Relaxed surfaces of PbIn8O8 (Fm-3m)

Miller indices refer to the conventional cell with roughly a = 10.7 Å. A slab's termination, or an adsorbate's site, needn't be the most stable one. Unless it was free, the lattice is the bulk crystal's, which may come from another functional.

A (100) slab (16 In, 16 O and 2 Pb atoms), relaxed in r2SCAN:
34
Lattice="7.5573 0 0 0 7.5573 0 0 0 25.1077" pbc="T T F"
In 3.779 0 7.013
In 0 0 7.428
O 2.185 0 8.586
O 5.373 0 8.586
O 0 1.751 8.696
O 0 5.806 8.696
Pb 3.779 3.779 9.834
In 1.705 1.66 9.872
In 5.853 1.66 9.872
In 1.705 5.898 9.872
In 5.853 5.898 9.872
O 2.014 0 11.381
O 5.543 0 11.381
O 0 2.027 11.436
O 0 5.53 11.436
In 0 0 12.418
In 3.779 0 12.545
In 0 3.779 12.563
In 3.779 3.779 12.689
O 3.779 1.752 13.672
O 1.764 3.779 13.726
O 5.793 3.779 13.726
O 3.779 5.806 13.672
In 2.074 2.119 15.236
In 5.483 2.119 15.236
In 2.074 5.438 15.236
In 5.483 5.438 15.236
Pb 0 0 15.274
O 3.779 2.027 16.412
O 3.779 5.53 16.412
O 1.594 3.779 16.522
O 5.963 3.779 16.522
In 3.779 3.779 17.68
In 0 3.779 18.095

A (100) slab (16 In, 16 O and 2 Pb atoms), relaxed in r2SCAN with the first 12 atoms held:
34
Lattice="7.5573 0 0 0 7.5573 0 0 0 24.8683" pbc="T T F"
O 3.779 1.735 11.327
O 1.735 3.779 11.327
O 5.822 3.779 11.327
O 3.779 5.822 11.327
In 3.779 3.779 12.314
In 3.779 0 12.554
In 0 3.779 12.554
In 0 0 12.793
O 2.044 0 13.781
O 5.514 0 13.781
O 0 2.044 13.781
O 0 5.514 13.781
In 3.779 0 7.075
In 0 3.779 7.075
In 3.779 3.779 7.115
O 3.779 1.71 8.569
O 1.71 3.779 8.569
O 5.847 3.779 8.569
O 3.779 5.847 8.569
In 2.092 2.092 9.823
In 5.466 2.092 9.823
In 2.092 5.466 9.823
In 5.466 5.466 9.823
Pb 0 0 9.959
Pb 3.779 3.779 15.142
In 1.705 1.705 15.32
In 5.852 1.705 15.32
In 1.705 5.852 15.32
In 5.852 5.852 15.32
O 1.956 0 16.544
O 5.601 0 16.544
O 0 1.956 16.544
O 0 5.601 16.544
In 0 0 17.396

A (210) slab (40 In, 40 O and 5 Pb atoms), relaxed in r2SCAN:
85
Lattice="10.6877 0 0 -5.3438 11.9492 0 0 0 26.3692" pbc="T T F"
In 5.406 8.591 6.061
In 5.229 5.094 7.468
O 4.722 9.999 7.61
In -0.074 2.381 7.798
In 4.033 11.899 7.793
O 1.789 2.998 7.96
O 5.906 7.576 7.973
In 5.754 1.119 8.267
O -1.324 3.861 8.304
Pb 0.005 7.139 8.251
O 2.187 11.665 8.622
In -2.861 7.064 8.726
O 3.966 5.19 9.268
O 6.781 5.288 9.378
In 5.252 9.061 9.406
In 2.638 3.69 9.638
In 8.033 3.697 9.788
In -0.04 9.612 9.857
O -0.199 11.729 10.007
O 6.879 2.054 10.264
O 3.698 2.159 10.515
O 6.797 7.88 10.532
In 5.231 6.15 10.613
O 3.99 7.899 10.608
In 3.139 0.097 10.746
In 2.23 11.938 10.709
Pb -5.227 11.878 10.791
In -0.061 5.966 10.936
O 1.307 4.207 11.244
O -1.406 4.202 11.435
O 1.476 9.976 11.476
O -1.446 9.913 11.576
In 5.355 2.166 11.811
In -0.012 2.612 12.055
In -2.67 8.355 12.139
In 2.663 8.372 12.099
O 1.376 6.78 12.55
O 3.982 0.595 12.737
O 6.772 0.611 12.668
O -1.438 6.739 12.656
In 0.004 10.833 12.982
In 2.4 4.787 13.067
Pb 5.344 4.78 13.185
In 8.288 4.772 13.303
In 5.34 10.675 13.387
O -3.982 8.964 13.632
O 1.438 2.82 13.713
O 3.916 8.948 13.702
O 9.312 2.78 13.82
In 2.67 1.205 14.23
In 8.025 1.187 14.27
In 0.012 6.947 14.314
In 5.333 7.394 14.558
O -3.898 11.595 14.793
O 1.406 5.358 14.935
O 3.868 11.533 14.893
O -1.307 5.352 15.125
In 0.061 3.593 15.433
In -3.139 9.462 15.624
Pb -0.117 9.631 15.578
In 3.114 9.571 15.66
O 3.89 1.68 15.837
O 6.698 1.66 15.761
In 5.457 3.409 15.756
O 6.99 7.4 15.855
O 3.808 7.505 16.106
O 5.543 9.78 16.362
In -5.304 11.897 16.512
In 2.655 5.863 16.582
In 8.05 5.87 16.731
In 5.436 0.498 16.963
O 3.906 4.272 16.991
O 6.722 4.369 17.101
In 2.861 2.495 17.643
O 3.157 9.844 17.747
Pb -0.005 2.421 18.118
O 1.324 5.698 18.065
In 4.934 8.441 18.102
O 4.781 1.983 18.397
O -1.789 6.561 18.409
In 0.074 7.178 18.571
In 1.311 9.609 18.576
O 0.622 11.509 18.76
In 5.458 4.465 18.902
In 5.282 0.969 20.308

A (110) slab (24 In, 24 O and 3 Pb atoms), relaxed in r2SCAN:
51
Lattice="7.5573 0 0 0 10.6877 0 0 0 26.0946" pbc="T T F"
In 2.242 0 7.054
In 5.316 0 7.054
O 3.779 1.399 7.782
O 3.779 9.289 7.782
Pb 0 0 9.165
In 3.779 2.694 9.324
In 3.779 7.994 9.324
In 0 2.934 9.437
In 0 7.753 9.437
O 2.032 3.772 9.599
O 5.525 3.772 9.599
O 2.032 6.916 9.599
O 5.525 6.916 9.599
In 1.73 5.344 10.962
In 5.827 5.344 10.962
O 3.779 1.404 11.118
O 3.779 9.283 11.118
In 2.034 0 11.284
In 5.524 0 11.284
O 0 3.972 11.441
O 0 6.716 11.441
O 1.737 1.452 13.047
O 5.82 1.452 13.047
In 3.779 2.379 13.047
In 0 2.635 13.047
Pb 3.779 5.344 13.047
In 0 8.053 13.047
In 3.779 8.309 13.047
O 1.737 9.236 13.047
O 5.82 9.236 13.047
O 0 3.972 14.654
O 0 6.716 14.654
In 2.034 0 14.811
In 5.524 0 14.811
O 3.779 1.404 14.977
O 3.779 9.283 14.977
In 1.73 5.344 15.133
In 5.827 5.344 15.133
O 2.032 3.772 16.496
O 5.525 3.772 16.496
O 2.032 6.916 16.496
O 5.525 6.916 16.496
In 0 2.934 16.658
In 0 7.753 16.658
In 3.779 2.694 16.77
In 3.779 7.994 16.77
Pb 0 0 16.929
O 3.779 1.399 18.312
O 3.779 9.289 18.312
In 2.242 0 19.04
In 5.316 0 19.04

A (111) slab (16 In, 16 O and 2 Pb atoms), relaxed in r2SCAN:
34
Lattice="7.5573 0 0 -3.7787 6.5448 0 0 0 25.0925" pbc="T T F"
O 3.779 0.131 7.382
O 2.003 3.207 7.382
O 5.555 3.207 7.382
In 3.779 2.182 7.847
In 0 2.462 7.83
In -1.646 5.314 7.83
In 1.646 5.314 7.83
O 0 4.363 9.053
Pb 0 0 9.437
O 3.779 2.182 10.072
In 2.069 1.194 11.116
In 5.489 1.194 11.116
In 3.779 4.156 11.116
In 0 4.363 11.137
O -1.754 3.351 11.74
O 1.754 3.351 11.74
O 0 6.388 11.74
O 1.754 1.012 13.353
O 5.804 1.012 13.353
O 3.779 4.52 13.353
In 0 0 13.956
In 3.779 0.207 13.976
In 2.069 3.169 13.976
In 5.489 3.169 13.976
O 3.779 2.182 15.02
Pb 0 4.363 15.655
O 0 0 16.04
In 3.779 2.182 17.246
In 0 1.901 17.262
In -2.132 5.594 17.262
In 2.132 5.594 17.262
O 2.003 1.156 17.71
O 5.555 1.156 17.71
O 3.779 4.233 17.71

A (331) slab (40 In, 40 O and 5 Pb atoms), relaxed in r2SCAN with the first 31 atoms held:
85
Lattice="7.5573 0 0 3.7787 16.4708 0 0 0 26.248" pbc="T T F"
In 7.557 14.97 11.014
In 3.779 14.737 11.069
In 1.72 6.54 11.234
In 5.837 6.54 11.234
O 7.557 5.06 11.251
Pb 7.557 12.136 11.682
In 2.059 1.261 12.13
In 5.499 1.261 12.13
O 3.779 2.742 12.114
In 3.779 9.536 12.295
In 7.557 9.303 12.35
O 2.044 8.342 12.577
O 5.514 8.342 12.577
O 7.557 16.4 12.777
O 3.779 13.941 13.039
O 2.044 5.529 13.24
O 5.514 5.529 13.24
In 3.779 4.334 13.521
In 7.557 4.567 13.466
O 3.779 11.128 13.702
In 5.499 12.609 13.686
In 9.616 12.609 13.686
Pb 7.557 1.734 14.134
In 1.72 7.33 14.582
In 5.837 7.33 14.582
O 7.557 8.81 14.566
In 7.557 15.604 14.747
In 3.779 15.371 14.802
O 5.822 14.41 15.029
O 9.292 14.41 15.029
O 7.557 5.997 15.229
In 1.56 5.505 7.07
In 5.997 5.505 7.07
O 7.557 7.006 7.499
In 3.779 13.96 7.468
O 5.716 12.743 7.808
O 9.399 12.743 7.808
In 7.557 13.554 7.791
O 7.557 4.254 8.012
In 1.912 0.393 8.732
In 5.646 0.393 8.732
O 3.779 1.428 8.725
In 7.557 8.637 8.676
In 3.779 8.885 8.657
O 5.801 9.729 8.703
O 9.313 9.729 8.703
O 7.557 15.268 8.902
Pb 3.779 5.954 9.277
In 5.45 11.622 9.587
In 9.665 11.622 9.587
O 3.779 13.113 9.793
In 3.779 3.126 9.886
In 7.557 3.449 9.854
O 1.675 2.282 10.286
O 5.882 2.282 10.286
O 3.779 10.4 10.409
O 7.557 7.841 10.742
O 5.525 15.895 10.921
O 9.589 15.895 10.921
O 3.779 3.479 15.418
O 5.868 11.563 15.522
O 9.246 11.563 15.522
In 3.779 10.714 15.902
O 3.779 0.782 15.966
In 7.557 10.429 15.973
In 2.066 2.249 16.277
In 5.492 2.249 16.277
Pb 3.779 7.896 16.554
O 3.779 15.03 16.917
In 3.779 4.978 17.111
O 3.779 12.35 17.135
In 5.513 13.523 17.114
In 9.602 13.523 17.114
O 1.776 4.14 17.197
O 5.782 4.14 17.197
In 7.557 5.223 17.246
O 7.557 9.592 17.802
O 1.867 1.044 17.954
O 5.691 1.044 17.954
In 3.779 0 18.117
O 7.557 6.851 18.434
In 7.557 0.072 18.525
In 5.994 8.364 18.769
In 9.121 8.364 18.769
Pb 7.557 13.769 19.179
